Relaxed structures from a DFT study of the Σ57 (227)[1-10] symmetric tilt grain boundary in fcc Al

They can include metastable forms and reference structures, such as a clean host or a free molecule. Learned potentials proposed many of the starting structures, and made any amorphous part.

One form of the boundary (Al126), relaxed in r2SCAN:
126
Lattice="2.8246 0 0 0 21.3256 0 0 0 33.8228" pbc="T T T"
Al 2.118 7.061 0.358
Al 0.706 2.369 0.571
Al 2.118 18.957 0.671
Al 0.706 14.264 0.883
Al 2.118 9.641 1.356
Al 0.706 5.009 1.685
Al 2.118 0.298 1.809
Al 0.706 16.892 1.935
Al 2.118 12.209 2.289
Al 0.706 7.604 2.762
Al 2.118 2.954 2.947
Al 0.706 19.549 3.031
Al 2.118 14.818 3.234
Al 0.706 10.17 3.798
Al 2.118 5.568 4.105
Al 0.706 0.895 4.192
Al 2.118 17.478 4.294
Al 0.706 12.747 4.655
Al 2.118 8.149 5.208
Al 0.706 3.503 5.346
Al 2.118 20.152 5.377
Al 0.706 15.383 5.543
Al 2.118 10.71 6.302
Al 2.118 1.432 6.608
Al 0.706 6.117 6.566
Al 0.706 18.121 6.628
Al 2.118 13.305 6.955
Al 2.118 4.005 7.734
Al 0.706 8.706 7.691
Al 0.706 20.663 7.744
Al 2.118 16.085 7.761
Al 0.706 1.87 9.076
Al 2.118 6.571 9.076
Al 0.706 11.274 9.076
Al 0.706 14.107 9.076
Al 2.118 18.568 9.076
Al 2.118 4.005 10.419
Al 2.118 16.085 10.392
Al 0.706 20.663 10.409
Al 0.706 8.706 10.462
Al 2.118 13.305 11.198
Al 2.118 1.432 11.545
Al 0.706 18.121 11.524
Al 0.706 6.117 11.587
Al 2.118 10.71 11.851
Al 0.706 15.383 12.61
Al 0.706 3.503 12.807
Al 2.118 20.152 12.776
Al 2.118 8.149 12.945
Al 0.706 12.747 13.498
Al 2.118 17.478 13.859
Al 0.706 0.895 13.961
Al 2.118 5.568 14.048
Al 0.706 10.17 14.355
Al 2.118 14.818 14.919
Al 0.706 19.549 15.122
Al 2.118 2.954 15.206
Al 0.706 7.604 15.391
Al 2.118 12.209 15.864
Al 0.706 16.892 16.218
Al 2.118 0.298 16.344
Al 0.706 5.009 16.467
Al 2.118 9.641 16.796
Al 0.706 14.264 17.27
Al 2.118 18.957 17.482
Al 0.706 2.369 17.582
Al 2.118 7.061 17.794
Al 0.706 11.685 18.268
Al 2.118 16.317 18.597
Al 0.706 21.027 18.721
Al 2.118 4.434 18.846
Al 0.706 9.117 19.2
Al 2.118 13.721 19.673
Al 2.118 1.777 19.942
Al 0.706 18.372 19.858
Al 0.706 6.508 20.145
Al 2.118 11.156 20.709
Al 0.706 15.758 21.016
Al 2.118 20.43 21.103
Al 0.706 3.848 21.206
Al 2.118 8.578 21.566
Al 0.706 13.176 22.12
Al 0.706 1.173 22.289
Al 2.118 17.823 22.258
Al 2.118 5.943 22.455
Al 0.706 10.616 23.213
Al 2.118 3.205 23.54
Al 2.118 15.209 23.477
Al 0.706 19.893 23.519
Al 0.706 8.021 23.867
Al 2.118 12.619 24.602
Al 0.706 17.321 24.646
Al 2.118 0.662 24.655
Al 0.706 5.24 24.672
Al 0.706 2.757 25.988
Al 2.118 7.218 25.988
Al 2.118 10.051 25.988
Al 0.706 14.755 25.988
Al 2.118 19.456 25.988
Al 2.118 0.662 27.32
Al 0.706 5.24 27.304
Al 0.706 17.321 27.33
Al 2.118 12.619 27.373
Al 0.706 8.021 28.109
Al 2.118 3.205 28.436
Al 2.118 15.209 28.498
Al 0.706 19.893 28.457
Al 0.706 10.616 28.762
Al 2.118 5.943 29.521
Al 0.706 1.173 29.687
Al 2.118 17.823 29.718
Al 0.706 13.176 29.856
Al 2.118 8.578 30.409
Al 0.706 3.848 30.77
Al 2.118 20.43 30.872
Al 0.706 15.758 30.959
Al 2.118 11.156 31.266
Al 0.706 6.508 31.83
Al 2.118 1.777 32.033
Al 0.706 18.372 32.118
Al 2.118 13.721 32.302
Al 0.706 9.117 32.776
Al 2.118 4.434 33.129
Al 0.706 21.027 33.255
Al 2.118 16.317 33.379
Al 0.706 11.685 33.708

One form of the boundary (Al126), relaxed in r2SCAN:
126
Lattice="2.8246 0 0 0 21.3256 0 0 0 33.9323" pbc="T T T"
Al 0.706 12.222 0.167
Al 2.118 7.587 0.695
Al 0.706 2.932 0.892
Al 2.118 19.549 0.956
Al 0.706 14.839 1.123
Al 2.118 10.171 1.667
Al 2.118 0.872 2.142
Al 0.706 5.552 2.056
Al 0.706 17.481 2.214
Al 2.118 12.769 2.504
Al 0.706 8.146 3.128
Al 2.118 3.494 3.302
Al 0.706 20.113 3.329
Al 2.118 15.393 3.443
Al 0.706 10.731 4.085
Al 2.118 6.156 4.53
Al 0.706 1.412 4.563
Al 2.118 18.045 4.585
Al 0.706 13.313 4.793
Al 2.118 8.837 5.622
Al 0.706 4.022 5.679
Al 0.706 15.959 5.717
Al 2.118 20.616 5.689
Al 2.118 1.855 7.019
Al 0.706 6.664 7.019
Al 0.706 11.162 7.019
Al 2.118 13.806 7.019
Al 0.706 18.49 7.019
Al 0.706 15.959 8.32
Al 2.118 20.616 8.349
Al 0.706 4.022 8.358
Al 2.118 8.837 8.416
Al 0.706 13.313 9.245
Al 0.706 1.412 9.475
Al 2.118 6.156 9.508
Al 2.118 18.045 9.452
Al 0.706 10.731 9.953
Al 2.118 15.393 10.594
Al 2.118 3.494 10.736
Al 0.706 20.113 10.709
Al 0.706 8.146 10.909
Al 2.118 12.769 11.533
Al 0.706 17.481 11.824
Al 2.118 0.872 11.896
Al 0.706 5.552 11.982
Al 2.118 10.171 12.371
Al 0.706 14.839 12.915
Al 0.706 2.932 13.146
Al 2.118 19.549 13.082
Al 2.118 7.587 13.343
Al 0.706 12.222 13.871
Al 2.118 16.91 14.201
Al 0.706 0.292 14.302
Al 2.118 4.988 14.411
Al 0.706 9.632 14.766
Al 2.118 14.287 15.264
Al 2.118 2.356 15.542
Al 0.706 18.97 15.462
Al 0.706 7.039 15.74
Al 2.118 11.694 16.238
Al 0.706 16.338 16.593
Al 2.118 21.033 16.702
Al 0.706 4.415 16.803
Al 2.118 9.103 17.133
Al 0.706 13.738 17.661
Al 0.706 1.776 17.922
Al 2.118 18.393 17.858
Al 2.118 6.486 18.089
Al 0.706 11.155 18.633
Al 2.118 15.774 19.022
Al 0.706 20.454 19.108
Al 2.118 3.845 19.18
Al 0.706 8.557 19.471
Al 2.118 13.179 20.094
Al 2.118 1.213 20.295
Al 0.706 17.832 20.268
Al 0.706 5.933 20.41
Al 2.118 10.595 21.051
Al 0.706 15.169 21.496
Al 2.118 19.913 21.529
Al 0.706 3.281 21.552
Al 2.118 8.013 21.759
Al 0.706 12.489 22.588
Al 2.118 17.304 22.646
Al 0.706 0.709 22.655
Al 2.118 5.367 22.683
Al 2.118 2.835 23.985
Al 0.706 7.519 23.985
Al 2.118 10.163 23.985
Al 2.118 14.662 23.985
Al 0.706 19.471 23.985
Al 0.706 0.709 25.315
Al 2.118 5.367 25.287
Al 2.118 17.304 25.325
Al 0.706 12.489 25.382
Al 2.118 8.013 26.211
Al 0.706 3.281 26.419
Al 2.118 19.913 26.441
Al 0.706 15.169 26.474
Al 2.118 10.595 26.919
Al 0.706 5.933 27.561
Al 2.118 1.213 27.675
Al 0.706 17.832 27.702
Al 2.118 13.179 27.876
Al 0.706 8.557 28.5
Al 2.118 3.845 28.79
Al 2.118 15.774 28.948
Al 0.706 20.454 28.862
Al 0.706 11.155 29.337
Al 2.118 6.486 29.881
Al 0.706 1.776 30.048
Al 2.118 18.393 30.112
Al 0.706 13.738 30.309
Al 2.118 9.103 30.837
Al 0.706 4.415 31.167
Al 2.118 21.033 31.268
Al 0.706 16.338 31.377
Al 2.118 11.694 31.732
Al 0.706 7.039 32.23
Al 2.118 2.356 32.429
Al 0.706 18.97 32.508
Al 2.118 14.287 32.706
Al 0.706 9.632 33.204
Al 2.118 4.988 33.559
Al 0.706 0.292 33.668
Al 2.118 16.91 33.769

One form of the boundary (Al134), relaxed in r2SCAN:
134
Lattice="2.8246 0 0 0 21.3256 0 0 0 36.0274" pbc="T T T"
Al 0.706 7.407 0.069
Al 2.118 2.739 0.4
Al 0.706 19.455 0.837
Al 2.118 14.787 1.057
Al 0.706 10.061 1.165
Al 2.118 5.34 1.368
Al 0.706 0.702 1.863
Al 2.118 17.408 2.172
Al 0.706 12.729 2.318
Al 2.118 7.996 2.44
Al 0.706 3.278 2.783
Al 2.118 19.999 3.266
Al 0.706 15.343 3.439
Al 2.118 10.663 3.516
Al 0.706 5.908 3.693
Al 2.118 1.237 4.327
Al 0.706 17.946 4.59
Al 2.118 13.29 4.727
Al 0.706 8.633 4.789
Al 2.118 3.836 5.115
Al 0.706 20.519 5.723
Al 2.118 15.861 5.829
Al 2.118 6.582 5.935
Al 0.706 11.216 5.878
Al 0.706 1.807 6.864
Al 2.118 18.401 7.037
Al 2.118 9.14 7.217
Al 0.706 13.818 7.202
Al 0.706 4.599 7.306
Al 2.118 20.923 8.208
Al 0.706 11.315 8.532
Al 2.118 16.076 8.543
Al 2.118 6.659 8.557
Al 2.118 3.774 9.458
Al 0.706 8.769 9.647
Al 0.706 18.435 9.553
Al 2.118 13.475 9.654
Al 0.706 1.359 9.878
Al 0.706 6.051 10.773
Al 2.118 10.863 10.886
Al 0.706 15.629 10.895
Al 2.118 20.407 11.064
Al 0.706 3.503 11.792
Al 2.118 8.205 11.984
Al 0.706 12.991 12.051
Al 2.118 17.735 12.081
Al 0.706 0.949 12.653
Al 2.118 5.587 13.11
Al 0.706 10.32 13.229
Al 2.118 15.076 13.296
Al 0.706 19.69 13.552
Al 2.118 2.971 14.116
Al 0.706 7.68 14.347
Al 2.118 12.426 14.433
Al 0.706 17.115 14.58
Al 2.118 0.374 15.041
Al 0.706 5.039 15.442
Al 2.118 9.765 15.589
Al 0.706 14.496 15.698
Al 2.118 19.129 15.994
Al 0.706 2.416 16.465
Al 2.118 7.114 16.702
Al 0.706 11.851 16.811
Al 2.118 16.546 17.008
Al 0.706 21.158 17.445
Al 2.118 4.474 17.797
Al 0.706 9.187 17.955
Al 2.118 13.919 18.083
Al 0.706 18.587 18.414
Al 2.118 1.871 18.851
Al 0.706 6.538 19.071
Al 2.118 11.265 19.179
Al 0.706 15.986 19.382
Al 2.118 20.624 19.876
Al 0.706 3.918 20.185
Al 2.118 8.596 20.331
Al 0.706 13.33 20.454
Al 2.118 18.048 20.797
Al 0.706 1.327 21.28
Al 2.118 5.982 21.453
Al 0.706 10.662 21.53
Al 2.118 15.417 21.707
Al 0.706 20.089 22.34
Al 2.118 3.38 22.603
Al 0.706 8.036 22.741
Al 2.118 12.693 22.803
Al 0.706 17.49 23.129
Al 2.118 0.806 23.736
Al 0.706 5.465 23.843
Al 2.118 10.11 23.891
Al 0.706 14.744 23.949
Al 2.118 19.518 24.878
Al 0.706 2.924 25.05
Al 2.118 7.507 25.215
Al 0.706 12.185 25.231
Al 2.118 16.726 25.319
Al 0.706 0.403 26.221
Al 2.118 10.01 26.546
Al 0.706 5.25 26.557
Al 0.706 14.666 26.57
Al 0.706 17.551 27.471
Al 2.118 2.891 27.567
Al 0.706 7.851 27.667
Al 2.118 12.557 27.66
Al 2.118 19.966 27.891
Al 2.118 15.275 28.786
Al 2.118 5.696 28.909
Al 0.706 10.462 28.9
Al 0.706 0.919 29.078
Al 2.118 17.822 29.806
Al 0.706 13.121 29.998
Al 0.706 3.591 30.095
Al 2.118 8.335 30.065
Al 2.118 20.377 30.666
Al 0.706 15.739 31.124
Al 2.118 11.006 31.242
Al 0.706 6.25 31.31
Al 2.118 1.635 31.566
Al 0.706 18.355 32.129
Al 0.706 8.9 32.447
Al 2.118 13.645 32.361
Al 2.118 4.211 32.593
Al 0.706 20.952 33.054
Al 2.118 16.287 33.455
Al 0.706 11.56 33.603
Al 2.118 6.83 33.712
Al 0.706 2.197 34.008
Al 2.118 18.909 34.478
Al 0.706 14.212 34.716
Al 2.118 9.475 34.825
Al 0.706 4.779 35.021
Al 2.118 0.168 35.459
Al 0.706 16.851 35.81
Al 2.118 12.139 35.969

The cleaved cell (Al126), relaxed in r2SCAN with forces of up to 0.11 eV/Å left:
126
Lattice="2.8246 0 0 0 21.3256 0 0 0 46.9323" pbc="T T F"
Al 2.119 13.575 6.965
Al 0.707 18.456 7.112
Al 2.119 1.87 7.326
Al 0.707 6.664 7.557
Al 0.707 11.146 7.582
Al 0.707 15.844 8.059
Al 2.119 20.585 8.278
Al 0.707 4.018 8.454
Al 2.119 8.844 8.676
Al 0.707 13.319 9.333
Al 2.119 17.965 9.482
Al 0.707 1.355 9.687
Al 2.119 6.096 9.889
Al 0.707 10.762 10.275
Al 2.119 15.421 10.526
Al 0.707 20.078 10.706
Al 2.119 3.471 10.874
Al 0.707 8.158 11.137
Al 2.119 12.815 11.641
Al 0.707 17.475 11.852
Al 2.119 0.825 12.034
Al 0.707 5.526 12.234
Al 2.119 10.202 12.592
Al 0.707 14.888 12.928
Al 2.119 19.545 13.125
Al 0.707 2.909 13.287
Al 2.119 7.603 13.54
Al 0.707 12.261 13.993
Al 2.119 16.92 14.268
Al 0.707 0.262 14.434
Al 2.119 4.967 14.6
Al 0.707 9.658 14.937
Al 2.119 14.315 15.324
Al 0.707 18.965 15.528
Al 2.119 2.33 15.665
Al 0.707 7.038 15.893
Al 2.119 11.722 16.365
Al 0.707 16.35 16.669
Al 2.119 21.013 16.811
Al 0.707 4.398 16.949
Al 2.119 9.116 17.28
Al 0.707 13.758 17.754
Al 0.707 1.76 18.044
Al 2.119 18.39 17.952
Al 2.119 6.489 18.226
Al 0.707 11.186 18.758
Al 2.119 15.785 19.107
Al 0.707 20.439 19.214
Al 2.119 3.833 19.312
Al 0.707 8.575 19.595
Al 2.119 13.197 20.199
Al 2.119 1.203 20.404
Al 0.707 17.831 20.369
Al 0.707 5.941 20.526
Al 2.119 10.613 21.162
Al 0.707 15.18 21.59
Al 2.119 19.904 21.631
Al 0.707 3.272 21.666
Al 2.119 8.028 21.863
Al 0.707 12.511 22.696
Al 2.119 17.307 22.737
Al 0.707 0.697 22.753
Al 2.119 5.37 22.784
Al 2.119 2.833 24.079
Al 0.707 7.533 24.083
Al 2.119 10.182 24.078
Al 2.119 14.684 24.078
Al 0.707 19.464 24.083
Al 0.707 0.7 25.405
Al 2.119 5.378 25.377
Al 2.119 17.307 25.417
Al 0.707 12.513 25.478
Al 2.119 8.037 26.3
Al 0.707 3.277 26.494
Al 2.119 19.908 26.524
Al 0.707 15.182 26.562
Al 2.119 10.62 27.014
Al 0.707 5.955 27.63
Al 2.119 1.208 27.748
Al 0.707 17.833 27.792
Al 2.119 13.206 27.969
Al 0.707 8.594 28.564
Al 2.119 3.846 28.842
Al 0.707 20.446 28.931
Al 2.119 15.789 29.046
Al 0.707 11.195 29.426
Al 2.119 6.509 29.934
Al 0.707 1.772 30.103
Al 2.119 18.393 30.208
Al 0.707 13.772 30.425
Al 2.119 9.144 30.9
Al 0.707 4.423 31.217
Al 2.119 21.031 31.347
Al 0.707 16.36 31.501
Al 2.119 11.74 31.83
Al 0.707 7.074 32.254
Al 2.119 2.351 32.448
Al 0.707 18.969 32.588
Al 2.119 14.33 32.828
Al 0.707 9.699 33.253
Al 2.119 5 33.565
Al 0.707 0.29 33.73
Al 2.119 16.94 33.906
Al 0.707 12.293 34.225
Al 2.119 7.621 34.602
Al 0.707 2.916 34.821
Al 2.119 19.549 34.989
Al 0.707 14.888 35.236
Al 2.119 10.238 35.649
Al 0.707 5.549 35.962
Al 2.119 0.849 36.145
Al 0.707 17.501 36.318
Al 2.119 12.836 36.599
Al 0.707 8.153 36.935
Al 2.119 3.441 37.171
Al 0.707 20.086 37.348
Al 2.119 15.433 37.574
Al 0.707 10.773 38.065
Al 2.119 6.07 38.376
Al 0.707 1.371 38.568
Al 2.119 18.025 38.747
Al 0.707 13.394 38.964
Al 2.119 8.682 39.297
Al 0.707 3.958 39.543
Al 2.119 20.598 39.734
Al 0.707 15.956 39.967

The cleaved cell (Al126), relaxed in r2SCAN with forces of up to 0.10 eV/Å left:
126
Lattice="2.8246 0 0 0 21.3256 0 0 0 46.9323" pbc="T T F"
Al 2.119 13.573 6.443
Al 2.119 1.883 6.8
Al 0.707 6.67 7.046
Al 0.707 11.143 7.063
Al 0.707 15.816 7.583
Al 2.119 20.618 7.799
Al 0.707 4.023 7.956
Al 2.119 8.843 8.17
Al 2.119 17.976 8.748
Al 0.707 13.318 8.815
Al 0.707 1.367 9.171
Al 2.119 6.099 9.386
Al 0.707 10.754 9.761
Al 2.119 15.423 10.017
Al 0.707 20.067 10.167
Al 2.119 3.474 10.381
Al 0.707 8.158 10.636
Al 2.119 12.819 11.117
Al 0.707 17.491 11.23
Al 2.119 0.819 11.502
Al 0.707 5.525 11.729
Al 2.119 10.2 12.077
Al 0.707 14.893 12.391
Al 2.119 19.534 12.578
Al 0.707 2.902 12.781
Al 2.119 7.603 13.031
Al 0.707 12.262 13.468
Al 2.119 16.932 13.691
Al 0.707 0.254 13.902
Al 2.119 4.963 14.097
Al 0.707 9.66 14.433
Al 2.119 14.319 14.787
Al 0.707 18.958 14.994
Al 2.119 2.321 15.154
Al 0.707 7.037 15.384
Al 2.119 11.722 15.834
Al 0.707 16.349 16.116
Al 2.119 21.003 16.282
Al 0.707 4.388 16.435
Al 2.119 9.116 16.767
Al 0.707 13.756 17.218
Al 2.119 18.386 17.414
Al 0.707 1.748 17.522
Al 2.119 6.482 17.715
Al 0.707 11.182 18.236
Al 2.119 15.78 18.569
Al 0.707 20.432 18.69
Al 2.119 3.826 18.799
Al 0.707 8.572 19.085
Al 2.119 13.197 19.67
Al 0.707 17.826 19.832
Al 2.119 1.19 19.886
Al 0.707 5.933 20.014
Al 2.119 10.61 20.642
Al 0.707 3.264 21.146
Al 0.707 15.178 21.059
Al 2.119 19.9 21.103
Al 2.119 8.022 21.353
Al 0.707 0.688 22.242
Al 0.707 12.51 22.175
Al 2.119 17.301 22.211
Al 2.119 5.359 22.268
Al 2.119 14.681 23.544
Al 2.119 2.828 23.558
Al 0.707 7.517 23.572
Al 2.119 10.17 23.571
Al 0.707 19.457 23.557
Al 0.707 0.696 24.893
Al 2.119 5.371 24.861
Al 2.119 17.297 24.895
Al 0.707 12.504 24.962
Al 2.119 8.028 25.786
Al 0.707 3.272 25.977
Al 0.707 15.17 26.043
Al 2.119 19.902 26.007
Al 2.119 10.609 26.503
Al 0.707 5.948 27.116
Al 2.119 1.209 27.233
Al 0.707 17.824 27.268
Al 2.119 13.19 27.455
Al 0.707 8.585 28.053
Al 2.119 3.846 28.33
Al 0.707 20.445 28.417
Al 2.119 15.774 28.52
Al 0.707 11.189 28.911
Al 2.119 6.504 29.42
Al 0.707 1.772 29.584
Al 2.119 18.384 29.685
Al 0.707 13.761 29.908
Al 2.119 9.138 30.389
Al 0.707 4.425 30.704
Al 2.119 21.033 30.829
Al 0.707 16.347 30.972
Al 2.119 11.732 31.315
Al 0.707 7.072 31.744
Al 2.119 2.353 31.939
Al 0.707 18.973 32.07
Al 2.119 14.317 32.312
Al 0.707 9.693 32.75
Al 2.119 5.005 33.058
Al 0.707 0.297 33.209
Al 2.119 16.922 33.355
Al 0.707 12.286 33.713
Al 2.119 7.623 34.09
Al 0.707 2.924 34.315
Al 2.119 19.566 34.463
Al 0.707 14.882 34.727
Al 2.119 10.242 35.149
Al 0.707 5.561 35.459
Al 2.119 0.865 35.63
Al 0.707 17.49 35.751
Al 2.119 12.838 36.093
Al 0.707 8.163 36.431
Al 2.119 3.457 36.672
Al 0.707 20.108 36.823
Al 2.119 15.437 37.094
Al 0.707 10.789 37.569
Al 2.119 6.088 37.87
Al 0.707 1.393 38.06
Al 2.119 18.032 38.094
Al 0.707 13.407 38.46
Al 2.119 8.7 38.791
Al 0.707 3.981 39.043
Al 2.119 20.612 39.22
Al 0.707 15.993 39.483
Al 0.707 18.577 40.49
